Relaxed point defects in LaAlO3 (R-3c)

Each is one defect in a periodic cell, named by the atoms that it adds and removes. Nearby atoms may have rearranged, and its site needn't be the most stable one. Unless it was free, the lattice is the bulk crystal's, which may come from another functional.

One interstitial Pd atom (Al16La16O48Pd, charge +2), loosely relaxed in r2SCAN:
81
Lattice="-5.3686 3.0996 8.7403 -5.3686 -3.0996 -8.7403 0 -6.1991 8.7403" pbc="T T T"
La -5.358 -3.102 -5.445
Al -5.378 -6.177 -4.359
Al -8.029 -1.571 -4.364
O -5.327 -4.607 -3.317
O -4.084 -2.195 -3.294
O -6.799 -2.368 -3.176
Al -5.399 -3.119 -2.232
La -2.239 -1.276 -1.43
O -3.931 -3.899 -1.206
La -5.357 -6.192 -1.079
La -8.063 -1.556 -1.078
O -5.461 -1.543 -1.09
O -6.612 -3.987 -1.008
Pd -4.019 -2.325 0.009
O -5.341 -7.701 1.039
O -1.428 -0.663 1.021
O -4.145 -5.304 1.079
O -8.117 -3.075 1.08
O -2.577 -3.105 1.108
O -6.803 -0.689 1.071
O -6.866 -5.493 1.244
O -9.498 -0.795 1.208
O -4.11 -0.751 1.223
La -5.798 -3.372 1.443
Al -5.365 -6.264 2.219
Al -8.105 -1.513 2.215
Al -2.639 -1.528 2.248
O -3.924 -6.93 3.191
O -1.237 -2.278 3.191
O -6.599 -7.123 3.338
La -2.682 -4.648 3.282
O -3.951 -2.452 3.315
O -9.322 -2.422 3.342
O -6.69 -2.266 3.3
O -8.106 -0.025 3.328
La -5.378 -0.001 3.305
O -2.71 -0.041 3.332
La -8.151 -4.685 3.368
O -5.443 -4.717 3.393
Al -5.362 -3.1 4.448
O -8.019 -6.158 5.416
O -2.595 -6.127 5.363
O -1.444 -3.719 5.418
O -5.303 -1.523 5.431
O -4.084 0.872 5.418
La -5.36 -6.201 5.474
O -6.803 -3.757 5.466
La -8.026 -1.545 5.454
La -2.684 -1.536 5.465
O -6.716 0.721 5.455
O -9.485 -3.919 5.56
O -4.117 -3.917 5.567
Al -2.675 -4.582 6.539
Al -5.303 -0.034 6.543
Al -8.032 -4.641 6.587
O -1.172 -5.354 7.511
O -6.596 -5.38 7.562
O -3.915 -0.754 7.552
O -9.252 -5.525 7.719
O -3.892 -5.545 7.679
O -8.082 -3.136 7.716
La -5.372 -3.093 7.654
O -2.701 -3.146 7.719
O -6.606 -0.855 7.687
O -5.289 1.528 7.677
Al -5.395 -6.133 8.744
Al -2.736 -1.583 8.728
Al -10.671 -6.163 8.769
Al -8.013 -1.614 8.753
La -8.04 -4.653 9.842
La -2.682 -4.656 9.841
O -5.324 -4.61 9.779
O -4.153 -2.223 9.781
La -5.34 0.007 9.835
O -6.808 -2.366 9.933
Al -5.376 -3.107 10.909
O -3.925 -3.829 11.941
O -6.608 -3.99 12.027
O -5.392 -1.59 12.082
Al -8.047 -4.647 13.05
La -5.256 -3.066 14.128

One interstitial Pd atom (Al16La16O48Pd, charge +4), loosely relaxed in r2SCAN:
81
Lattice="-5.3686 3.0996 8.7403 -5.3686 -3.0996 -8.7403 0 -6.1991 8.7403" pbc="T T T"
La -5.381 -3.1 -5.454
Al -2.751 -1.548 -4.324
O -5.251 -4.567 -3.35
O -6.806 -2.354 -3.19
O -4.133 -2.089 -3.218
Al -5.353 -3.051 -2.212
O -3.68 -3.848 -1.21
La -5.398 -6.245 -1.088
La -8.02 -1.546 -1.094
La -3.126 -0.826 -1.073
O -6.446 -4.002 -1.026
O -5.454 -1.539 -0.991
Al -8.013 -4.643 -0.024
Al -0.069 0.001 0.039
Al -5.582 0.031 0.115
O -2.448 -3.108 0.841
O -5.316 -7.686 1.02
O -8.009 -3.065 1.025
O -4.193 -5.234 1.125
La -5.438 -3.093 1.134
O -4.151 -0.756 1.132
O -1.506 -0.576 1.052
O -6.829 -5.46 1.201
O -9.541 -0.841 1.179
O -6.866 -0.674 1.153
Al -5.387 -6.188 2.195
Al -8.083 -1.57 2.206
Al -2.666 -1.5 2.159
O -3.914 -2.533 3.099
O -3.959 -6.926 3.218
O -6.649 -2.304 3.234
O -1.249 -2.277 3.163
La -5.347 -0.002 3.247
O -6.645 -7.115 3.285
La -8.056 -4.667 3.287
La -2.699 -4.678 3.324
O -9.313 -2.489 3.283
O -5.478 -4.709 3.376
O -8.165 -0.063 3.406
O -2.774 -0.052 3.358
Al -5.329 -3.095 4.345
Al -10.719 -3.098 4.364
La -8.077 -1.694 5.345
O -5.144 -1.479 5.258
O -7.978 -6.124 5.373
La -5.499 -6.148 5.372
O -2.65 -6.099 5.445
O -1.36 -3.711 5.422
La -2.594 -1.535 5.399
O -4.123 1 5.449
O -9.456 -3.907 5.54
O -4.038 -3.854 5.466
O -6.738 -3.733 5.542
O -6.829 0.571 5.704
Al -5.11 -0.111 6.436
Al -2.621 -4.467 6.457
Al -8.093 -4.684 6.591
O -3.761 -0.707 7.481
O -9.433 -5.7 7.604
O -6.735 -5.431 7.634
O -1.332 -5.362 7.565
O -6.351 -1.252 7.591
Pd -7.33 0.307 7.644
O -4.135 -5.274 7.657
La -5.314 -3.238 7.666
O -2.676 -3.1 7.68
O -8.226 -3.267 7.814
O -5.566 1.276 7.771
Al -8.129 -1.812 8.88
O -5.408 -4.626 9.835
O -4.143 -2.235 9.768
La -8.135 -4.725 9.91
La -2.679 -4.523 9.938
O -6.878 -2.454 10.011
La -5.251 -0.063 9.966
Al -5.409 -3.133 10.961
O -3.943 -3.827 11.931
O -5.429 -1.608 12.079
O -6.62 -4.069 12.185
Al -2.704 -4.643 13.119
La -5.36 -3.065 14.188

One interstitial Pd atom (Al16La16O48Pd), loosely relaxed in r2SCAN:
81
Lattice="-5.3686 3.0996 8.7403 -5.3686 -3.0996 -8.7403 0 -6.1991 8.7403" pbc="T T T"
La -5.377 -3.104 -5.437
O -5.265 -4.625 -3.303
O -6.781 -2.467 -3.296
O -4.065 -2.192 -3.284
Al -5.38 -3.087 -2.193
La -2.346 -1.312 -1.418
O -3.957 -3.993 -1.258
O -5.698 -1.419 -1.279
La -5.346 -6.168 -1.099
O -6.65 -3.982 -1.051
La -8.068 -1.55 -1.11
Pd -3.951 -2.33 0.089
O -5.294 -7.714 1.041
O -4.12 -5.311 1.101
O -8.09 -3.091 1.084
O -9.473 -0.823 1.14
O -6.783 -0.696 1.094
O -1.406 -0.675 1.063
O -6.838 -5.506 1.171
O -2.308 -3.278 1.32
O -4.091 -0.594 1.274
La -5.75 -3.333 1.372
Al -5.374 -6.254 2.199
Al -8.106 -1.519 2.204
Al -2.65 -1.548 2.229
O -3.958 -6.903 3.23
O -6.642 -7.118 3.281
La -8.138 -4.685 3.345
La -2.686 -4.645 3.266
O -9.351 -2.438 3.289
O -3.985 -2.444 3.272
O -6.704 -2.258 3.299
O -1.265 -2.164 3.322
O -8.157 -0.021 3.305
La -5.358 -0.005 3.27
O -2.768 -0.024 3.325
O -5.51 -4.705 3.358
Al -5.37 -3.098 4.421
Al -0.018 -3.07 4.375
Al -2.667 1.522 4.366
O -7.941 -6.185 5.438
O -2.541 -6.141 5.364
O -5.265 -1.529 5.425
O -6.729 0.699 5.434
O -4.076 0.891 5.449
La -5.374 -6.208 5.477
O -9.462 -3.971 5.471
O -4.094 -3.944 5.492
O -6.781 -3.754 5.485
O -1.405 -3.731 5.465
La -8.062 -1.548 5.468
La -2.665 -1.539 5.451
Al -2.682 -4.593 6.53
Al -5.324 -0.031 6.534
Al -8.041 -4.641 6.576
O -9.315 -5.536 7.644
O -3.946 -5.536 7.616
O -1.234 -5.35 7.566
O -6.641 -0.872 7.64
O -3.952 -0.727 7.59
O -6.648 -5.275 7.654
O -8.164 -3.135 7.675
La -5.386 -3.105 7.663
O -2.774 -3.137 7.69
O -5.362 1.536 7.651
Al -5.387 -6.185 8.721
Al -2.74 -1.585 8.717
Al -10.699 -6.173 8.755
Al -8.025 -1.591 8.753
La -8.046 -4.664 9.806
La -2.712 -4.688 9.833
O -5.275 -4.612 9.776
O -6.789 -2.517 9.809
O -4.121 -2.22 9.82
La -5.354 0.004 9.831
Al -5.389 -3.116 10.892
O -6.637 -4.007 11.989
O -3.956 -3.785 11.99
O -5.484 -1.564 12.029
Al -8.053 -4.651 13.039
La -5.288 -3.068 14.127

One interstitial Pd atom (Al16La16O48Pd, charge +1, atomic moments summing to 1 μB), loosely relaxed in r2SCAN:
81
Lattice="-5.3686 3.0996 8.7403 -5.3686 -3.0996 -8.7403 0 -6.1991 8.7403" pbc="T T T"
La -5.377 -3.111 -5.456
O -5.331 -4.583 -3.37
O -4.073 -2.183 -3.269
O -6.796 -2.38 -3.221
Al -5.399 -3.114 -2.228
La -2.275 -1.293 -1.423
O -3.957 -4.005 -1.263
La -5.358 -6.186 -1.086
O -6.638 -4.008 -1.053
La -8.052 -1.553 -1.102
O -5.583 -1.509 -1.149
Pd -4.029 -2.325 -0.006
O -5.312 -7.687 1.011
O -8.085 -3.057 1.043
O -1.416 -0.644 1.049
O -4.138 -5.284 1.105
O -2.473 -3.142 1.144
O -6.793 -0.667 1.1
O -6.865 -5.499 1.214
O -9.484 -0.79 1.182
O -4.097 -0.649 1.259
La -5.78 -3.363 1.426
Al -5.374 -6.26 2.208
Al -8.109 -1.516 2.205
Al -2.656 -1.539 2.223
O -3.948 -6.937 3.202
O -1.258 -2.275 3.215
O -6.624 -7.147 3.288
La -8.146 -4.688 3.345
La -2.69 -4.635 3.253
O -9.344 -2.455 3.291
O -3.981 -2.47 3.267
O -6.709 -2.278 3.292
O -8.139 -0.044 3.343
La -5.37 -0.008 3.289
O -5.487 -4.728 3.394
O -2.723 -0.069 3.364
Al -5.369 -3.103 4.433
Al -0.019 -3.076 4.373
Al -2.667 1.523 4.363
O -2.566 -6.124 5.345
O -7.992 -6.144 5.384
O -1.43 -3.705 5.449
O -5.283 -1.509 5.396
O -6.714 0.727 5.446
O -4.078 0.9 5.446
La -5.364 -6.214 5.485
O -9.475 -3.903 5.541
O -4.106 -3.916 5.537
O -6.792 -3.73 5.492
La -8.05 -1.545 5.451
La -2.677 -1.542 5.45
Al -2.68 -4.591 6.53
Al -5.314 -0.037 6.532
Al -8.036 -4.639 6.58
O -1.189 -5.354 7.523
O -3.914 -5.567 7.635
O -6.624 -5.362 7.575
La -5.38 -3.103 7.648
O -6.629 -0.885 7.638
O -3.938 -0.764 7.556
O -9.282 -5.555 7.662
O -8.098 -3.173 7.749
O -2.742 -3.164 7.727
O -5.339 1.506 7.693
Al -5.396 -6.152 8.733
Al -8.026 -1.6 8.745
Al -2.74 -1.586 8.719
Al -10.681 -6.165 8.759
O -5.323 -4.579 9.731
La -2.694 -4.665 9.827
La -8.046 -4.648 9.827
O -4.141 -2.195 9.816
La -5.374 0.003 9.838
O -6.798 -2.387 9.904
Al -5.386 -3.112 10.899
O -3.947 -3.849 11.936
O -6.631 -4.022 11.985
O -5.43 -1.608 12.096
Al -8.054 -4.649 13.045
La -5.273 -3.065 14.131

One interstitial Pd atom (Al16La16O48Pd, charge +3, atomic moments summing to 1 μB), loosely relaxed in r2SCAN:
81
Lattice="-5.3686 3.0996 8.7403 -5.3686 -3.0996 -8.7403 0 -6.1991 8.7403" pbc="T T T"
La -5.386 -3.09 -5.456
Al -2.743 -1.556 -4.319
O -5.257 -4.566 -3.361
O -6.812 -2.354 -3.18
O -4.149 -2.09 -3.239
Al -5.342 -3.058 -2.203
O -3.723 -3.859 -1.216
La -5.388 -6.233 -1.089
La -8.034 -1.556 -1.09
La -3.12 -0.814 -1.08
O -6.455 -4.001 -1.025
O -5.46 -1.542 -0.988
Al -8.009 -4.64 -0.025
Al -0.066 -0.01 0.033
Al -5.575 0.037 0.108
O -2.466 -3.098 0.867
O -5.314 -7.681 1.011
O -8.011 -3.065 1.025
O -4.18 -5.238 1.12
La -5.418 -3.091 1.12
O -4.153 -0.75 1.142
O -6.863 -0.676 1.148
O -1.5 -0.562 1.068
O -6.823 -5.455 1.205
O -9.538 -0.834 1.191
Al -5.38 -6.19 2.193
Al -8.081 -1.57 2.205
Al -2.666 -1.512 2.151
O -3.922 -2.529 3.102
O -3.95 -6.93 3.209
O -6.651 -2.318 3.224
O -1.243 -2.279 3.161
O -6.642 -7.116 3.287
La -8.053 -4.669 3.285
La -2.694 -4.67 3.314
O -9.312 -2.488 3.285
La -5.359 -0.005 3.255
O -5.464 -4.714 3.378
O -8.163 -0.071 3.407
O -2.776 -0.06 3.365
Al -5.327 -3.091 4.341
Al -10.719 -3.098 4.363
Al -2.705 1.551 4.38
O -5.151 -1.47 5.245
La -5.495 -6.154 5.378
O -7.987 -6.128 5.371
O -2.655 -6.089 5.429
O -1.362 -3.709 5.422
La -8.051 -1.684 5.372
La -2.602 -1.53 5.403
O -9.456 -3.904 5.543
O -4.027 -3.838 5.451
O -6.743 -3.748 5.525
O -4.131 0.99 5.452
O -6.835 0.582 5.688
Al -2.63 -4.464 6.461
Al -5.141 -0.12 6.458
Al -8.095 -4.686 6.592
O -3.756 -0.708 7.476
O -9.427 -5.695 7.604
O -6.749 -5.449 7.631
O -1.321 -5.351 7.56
O -6.331 -1.318 7.603
Pd -7.353 0.325 7.65
O -4.15 -5.234 7.652
La -5.307 -3.244 7.661
O -2.654 -3.093 7.681
O -8.229 -3.276 7.819
O -5.545 1.295 7.783
Al -8.107 -1.797 8.86
O -5.421 -4.63 9.848
O -4.131 -2.239 9.78
La -8.128 -4.719 9.911
La -2.674 -4.527 9.936
La -5.269 -0.074 9.937
O -6.881 -2.45 10.025
Al -5.41 -3.134 10.965
O -3.944 -3.838 11.931
O -5.418 -1.612 12.086
O -6.616 -4.062 12.188
La -5.372 -3.075 14.2
